Relaxed point defects in Y6MoO12 (R-3)

Each is one defect in a periodic cell, named by the atoms that it adds and removes. Nearby atoms may have rearranged, and its site needn't be the most stable one. Unless it was free, the lattice is the bulk crystal's, which may come from another functional.

One interstitial Y atom (Mo4O48Y25, charge +2, atomic moments summing to 0.9 μB), loosely relaxed in r2SCAN:
77
Lattice="-4.8751 -8.4439 0 4.8751 -8.4439 0 0 -5.6293 12.4342" pbc="T T T"
Mo -0.003 -16.886 0.014
Y 0.829 -13.394 0.224
Y -2.269 -10.906 0.224
Y 1.426 -9.471 0.227
O -1.25 -12.873 0.636
O 2.023 -11.53 0.637
O -0.782 -9.366 0.638
O 3.281 -8.131 1.04
O -3.816 -7.222 1.045
O 0.523 -1.532 1.043
O -1.144 -6.886 1.986
O 1.661 -5.986 1.986
O -0.525 -4.006 1.983
O 0.741 -13.138 2.502
O -1.999 -10.961 2.503
O 1.254 -9.68 2.504
Mo -0.002 -5.625 2.708
Y -1.475 -13.038 2.895
Y 2.278 -11.648 2.895
Y -0.805 -9.088 2.896
Y 1.402 -15.072 3.327
Y -4.007 -10.567 3.327
Y 2.597 -8.133 3.327
O -0.83 -14.991 3.784
O 3.643 -10.105 3.782
O -2.82 -8.675 3.785
O 0.534 -7.277 4.083
O -1.691 -5.269 4.082
O 1.15 -4.346 4.08
O -1.135 -12.426 5.263
O 1.575 -11.656 5.264
O -0.442 -9.695 5.264
Y -0.001 -5.636 5.47
O 1.18 -15.23 5.649
O -4.028 -10.296 5.644
O 2.848 -8.252 5.646
Y -0.937 -14.802 6.025
Y 3.542 -10.298 6.023
Y -2.602 -8.68 6.028
Mo -0.003 -11.259 6.251
Y 2.224 -13.567 6.53
Y -3.125 -12.037 6.532
Y 0.892 -8.176 6.536
O -3.026 -14.305 6.718
O 4.146 -12.355 6.716
O -1.121 -7.12 6.719
O 0.328 -12.822 7.358
O -1.526 -10.764 7.352
O 1.179 -10.194 7.364
O -0.976 -18.191 8.26
O 1.614 -17.077 8.263
O -0.645 -15.39 8.264
O 2.783 -13.79 8.665
O -3.587 -12.41 8.669
O 0.803 -7.581 8.671
Y -2.629 -14.441 9.131
Y 4.067 -11.943 9.126
Y -1.436 -7.39 9.124
Mo -0.002 -16.888 9.338
Y 0.799 -13.408 9.624
Y -2.263 -10.875 9.621
Y 1.456 -9.494 9.626
O -1.279 -12.888 9.96
O 2.054 -11.55 9.962
O -0.78 -9.333 9.958
O 0.552 -18.411 10.371
O -1.595 -16.609 10.374
O 1.034 -15.649 10.378
O -0.491 -20.97 11.362
O 3.784 -15.267 11.358
O -3.29 -14.42 11.366
O 0.769 -13.135 11.838
O -2.012 -10.984 11.835
O 1.237 -9.658 11.839
Y -1.489 -13.083 12.197
Y 2.329 -11.638 12.198
Y -0.841 -9.051 12.195

O in place of one Mo atom (Mo3O49Y24, charge -6), loosely relaxed in r2SCAN:
76
Lattice="-4.8751 -8.4439 0 4.8751 -8.4439 0 0 -5.6293 12.4342" pbc="T T T"
Y -2.33 -10.848 0.205
Y 1.591 -9.42 0.205
Y 0.92 -13.406 0.337
O -1.224 -12.877 0.722
O -0.695 -9.397 0.731
O 2.057 -11.543 0.808
O -3.368 -6.889 1.147
O 0.612 -2.089 1.137
O 2.779 -7.886 1.19
O 1.542 -5.706 2.032
O -0.856 -6.953 2.094
O -0.677 -4.193 2.141
O -1.925 -10.977 2.621
O 0.715 -13.092 2.67
O 1.244 -9.751 2.694
Y -1.469 -13.048 2.91
Y -0.787 -9.13 2.91
Y 2.285 -11.656 2.991
Mo 0.023 -5.647 3.053
Y -4.007 -10.613 3.25
Y 1.4 -15.116 3.267
Y 2.61 -8.146 3.3
O -0.819 -15.011 3.792
O 3.679 -10.081 3.8
O -2.84 -8.713 3.772
O 0.64 -7.159 4.202
O -1.676 -5.413 4.16
O 1.06 -4.355 4.193
O -1.099 -12.472 5.197
O 1.615 -11.601 5.24
O -0.518 -9.726 5.198
O 1.18 -15.345 5.669
O -4.085 -10.316 5.672
O 2.892 -8.21 5.693
Y -2.59 -8.801 6.046
Y -0.866 -14.75 6.063
Y 3.478 -10.255 6.057
Mo -0.014 -11.26 6.245
Y 2.553 -13.771 6.345
Y -3.429 -12.276 6.409
Y 0.851 -7.777 6.431
O 4.091 -12.277 6.746
O -1.209 -7.244 6.747
O -2.9 -14.333 6.797
O 0.465 -12.831 7.234
O -1.593 -10.926 7.273
O 1.081 -10.045 7.265
O -0.951 -18.223 8.27
O 1.647 -17.167 8.278
O -0.647 -15.33 8.282
O 2.717 -13.907 8.553
O -3.661 -12.421 8.658
O 0.786 -7.506 8.688
Y 3.945 -12.1 9.04
Y -2.624 -14.393 9.209
Y -1.444 -7.441 9.209
Mo 0.009 -16.889 9.406
Y 0.753 -13.404 9.532
Y -2.308 -10.851 9.582
Y 1.456 -9.506 9.55
O -1.274 -12.764 9.839
O 1.943 -11.573 9.77
O -0.709 -9.443 9.808
O 0.873 -15.521 10.333
O -1.568 -16.817 10.355
O 0.772 -18.13 10.519
O 3.962 -13.148 11.028
O -0.371 -20.181 11.163
O 3.33 -15.694 11.317
O -2.749 -14.649 11.323
O 0.727 -13.121 11.736
O 1.296 -9.732 11.73
O -1.957 -10.936 11.769
Y -1.551 -13.095 12.25
Y 2.423 -11.753 12.198
Y -0.759 -9.011 12.269

O in place of one Mo atom (Mo3O49Y24, charge +1, atomic moments summing to 2.5 μB), loosely relaxed in r2SCAN:
76
Lattice="-4.8751 -8.4439 0 4.8751 -8.4439 0 0 -5.6293 12.4342" pbc="T T T"
Y 0.862 -13.363 0.228
Y -2.295 -10.928 0.246
Y 1.336 -9.485 0.199
O -1.253 -12.922 0.617
O 2.019 -11.514 0.62
O -0.798 -9.373 0.665
O 3.189 -7.995 0.844
O -3.459 -7.06 1.041
O 0.439 -1.964 1.106
O -1.034 -6.807 2.034
O 1.634 -6.005 2.091
O -0.492 -4.049 2.067
O 0.798 -13.113 2.507
O -1.983 -10.988 2.52
O 1.29 -9.586 2.464
Y -1.424 -13.051 2.896
Y 2.308 -11.59 2.897
Y -0.82 -9.112 2.902
Mo 0.024 -5.652 3.134
Y 1.456 -15.07 3.352
Y -4.01 -10.606 3.365
Y 2.624 -8.086 3.374
O -0.752 -15.003 3.729
O -2.832 -8.697 3.74
O 3.65 -10.038 3.756
O -1.581 -5.303 4.142
O 0.516 -7.157 4.174
O 1.093 -4.403 4.15
O -1.071 -12.469 5.172
O 1.616 -11.572 5.182
O -0.501 -9.701 5.172
O 1.252 -15.267 5.606
O -4.087 -10.319 5.622
O 2.849 -8.154 5.585
Y -0.817 -14.705 6.01
Y 3.432 -10.221 6.009
Y -2.582 -8.798 6.001
Mo 0.007 -11.25 6.216
Y 2.582 -13.677 6.403
Y -3.411 -12.267 6.429
Y 0.832 -7.79 6.432
O -2.848 -14.334 6.823
O 4.103 -12.167 6.837
O -1.244 -7.228 6.829
O 0.515 -12.812 7.249
O -1.586 -10.923 7.26
O 1.074 -10.037 7.277
O -1.086 -18.093 8.271
O 1.596 -17.216 8.289
O -0.525 -15.364 8.276
O 2.838 -13.775 8.658
O -3.638 -12.448 8.706
O 0.78 -7.501 8.676
Y -1.435 -7.379 9.042
Y -2.581 -14.408 9.069
Y 4.031 -11.9 9.056
Mo 0.007 -16.893 9.312
Y 0.832 -13.39 9.525
Y -2.278 -10.863 9.525
Y 1.439 -9.439 9.548
O -1.245 -12.835 9.903
O 2.036 -11.515 9.949
O -0.817 -9.265 9.986
O 0.465 -18.512 10.362
O -1.589 -16.565 10.39
O 1.085 -15.704 10.367
O -2.983 -14.698 11.344
O 3.54 -15.034 11.444
O 4.233 -12.73 11.441
O 0.741 -13.159 11.777
O -2.005 -10.97 11.783
O 1.227 -9.654 11.779
O 4.171 -13.928 12.225
Y -1.465 -13.075 12.175
Y 2.166 -11.571 12.229
Y -0.83 -9.098 12.245

O in place of one Mo atom (Mo3O49Y24, charge -5, atomic moments summing to 0.9 μB), loosely relaxed in r2SCAN:
76
Lattice="-4.8751 -8.4439 0 4.8751 -8.4439 0 0 -5.6293 12.4342" pbc="T T T"
Y -2.335 -10.828 0.198
Y 0.922 -13.409 0.324
Y 1.546 -9.388 0.262
O -1.216 -12.877 0.673
O 2.047 -11.523 0.747
O -0.712 -9.378 0.735
O -3.362 -6.878 1.146
O 0.602 -2.071 1.127
O 2.77 -7.854 1.192
O 1.533 -5.673 2.034
O -0.861 -6.941 2.104
O -0.692 -4.184 2.131
O 0.724 -13.08 2.636
O -1.927 -10.975 2.608
O 1.247 -9.732 2.661
Y -1.457 -13.04 2.894
Y -0.794 -9.122 2.919
Y 2.282 -11.638 2.97
Mo 0.01 -5.631 3.07
Y -4.008 -10.605 3.246
Y 1.41 -15.104 3.267
Y 2.615 -8.127 3.306
O -0.808 -14.996 3.787
O 3.676 -10.07 3.782
O -2.841 -8.706 3.77
O 0.64 -7.15 4.201
O -1.667 -5.394 4.169
O 1.046 -4.349 4.201
O -1.089 -12.47 5.193
O 1.619 -11.593 5.228
O -0.508 -9.717 5.202
O 1.197 -15.333 5.668
O -4.08 -10.316 5.665
O 2.897 -8.203 5.684
Y 3.479 -10.252 6.03
Y -2.589 -8.8 6.035
Y -0.853 -14.746 6.053
Mo -0.008 -11.262 6.243
Y 2.558 -13.753 6.352
Y -3.417 -12.277 6.407
Y 0.86 -7.774 6.424
O -2.881 -14.332 6.805
O 4.1 -12.258 6.77
O -1.209 -7.242 6.775
O 0.482 -12.825 7.244
O -1.593 -10.929 7.269
O 1.073 -10.05 7.279
O -0.977 -18.215 8.24
O 1.657 -17.184 8.295
O -0.6 -15.352 8.287
O 2.751 -13.865 8.566
O -3.656 -12.438 8.681
O 0.796 -7.509 8.687
Y 3.985 -12.028 9.016
Y -2.592 -14.411 9.206
Y -1.42 -7.423 9.153
Mo 0.008 -16.912 9.392
Y 0.787 -13.416 9.552
Y -2.285 -10.856 9.567
Y 1.445 -9.505 9.552
O -1.241 -12.768 9.818
O 2.005 -11.568 9.844
O -0.729 -9.391 9.852
O -1.576 -16.794 10.336
O 0.645 -18.317 10.44
O 0.92 -15.609 10.365
O 3.799 -13.299 10.985
O -0.371 -20.528 11.319
O 3.381 -15.577 11.338
O -2.772 -14.628 11.319
O 0.709 -13.131 11.738
O 1.282 -9.719 11.738
O -1.963 -10.927 11.753
Y -1.57 -13.085 12.256
Y 2.35 -11.725 12.252
Y -0.745 -9.006 12.291
